Crystal record: Ca4Fe4P4C3N (I4mm)

This crystal was derived from CaFePN (P4/nmm; itself a constructed crystal) by replacing 75% of the N by C in an ordered pattern.

Method
Structure relaxed by r2SCAN in a DFT program. Relaxed separately: the hybrid HSE06.

Computing times, on virtual CPUs of a shared AMD EPYC server
Method | k-points | One run
r2SCAN | 6×6×6 | 4.5 min on 1 CPU
r2SCAN+rVV10 | 6×6×6 | 86 s on 2 CPUs
HSE06 | 6×6×6 | 3.2 min on 16 CPUs
PBEsol+DMFT (w2dynamics) | 8×8×8 | not given
One run is the wall time to compute the 16-atom cell from scratch, at fixed geometry with those k-points, plus any analysis of its bands, orbitals and charges, which differs between methods. DMFT's k-points and times are for primitive cells, which can have fewer atoms, and one run covers its bands and all the iterations of its loop.

r2SCAN tends to overstate a metal's moments. The formation energy's elemental references include diamond-cubic C and orthorhombic P. HSE06 tends to make a metal's bands too wide and its moments too large, so a GGA is often nearer to measurement. The density of states is a broadened average over interpolated bands, and can be 20% or more from the value at the Fermi level itself. The spins were started parallel, and another order may lie lower.

Structure
The crystal is tetragonal (I4mm). Its primitive cell in extended XYZ format, in Å:
16
Lattice="-3.6289 3.6289 0 -3.6289 -3.6289 0 3.6289 0 8.6857" pbc="T T T"
C 1.814 0 5.611
C -1.814 0 5.611
C -3.629 -1.814 3.094
N -3.629 1.814 3.007
P 1.814 0 7.287
P -1.814 0 7.287
P -3.629 -1.814 1.42
P -3.629 1.814 1.382
Ca -5.443 0 3.088
Ca -1.814 0 3.088
Ca 0 1.814 5.611
Ca 0 -1.814 5.537
Fe 0 0.002 0.023
Fe -3.629 -0.002 0.023
Fe -1.816 -1.814 0.023
Fe -1.813 1.814 0.023

Properties
Property | Method and value
Formation energy (eV/atom) | r2SCAN gives −0.487, HSE06 gives −0.311
Spin moment per atom (μB) | r2SCAN gives 0.33, HSE06 gives 0.37
Volume per atom (Å³) | r2SCAN gives 14.30, HSE06 gives 14.64
Density of states within 0.4 eV of E_F (states/eV per atom) | r2SCAN gives 0.33, HSE06 gives 0.27

It has no band gap in r2SCAN, and the states at the Fermi level are mainly Fe d and C p. It has none in HSE06 either. PBEsol in a DFT program disagrees on the density of states within 0.4 eV of E_F, giving 0.66 states/eV per atom. Dynamical mean-field theory (PBEsol+DMFT in w2dynamics; U = 7.2 eV and J = 0.82 eV on Fe d; a static U of 6 eV on N p and 2 eV on P p) describes the paramagnet at 600 K. Such results depend on U and J, and some true Mott insulators stay metals. The paramagnet is a Fermi liquid. It has a mass enhancement of 1.9 and unscreened d moments of up to 0.8 μB.

Stability
At 0 K, the machine-learned potential PET-OMat-S finds no imaginary vibration in a supercell of 64 atoms. Its r2SCAN energy of mixing from CaFePN and CaFePC in the P4/nmm structure is −9 meV/atom.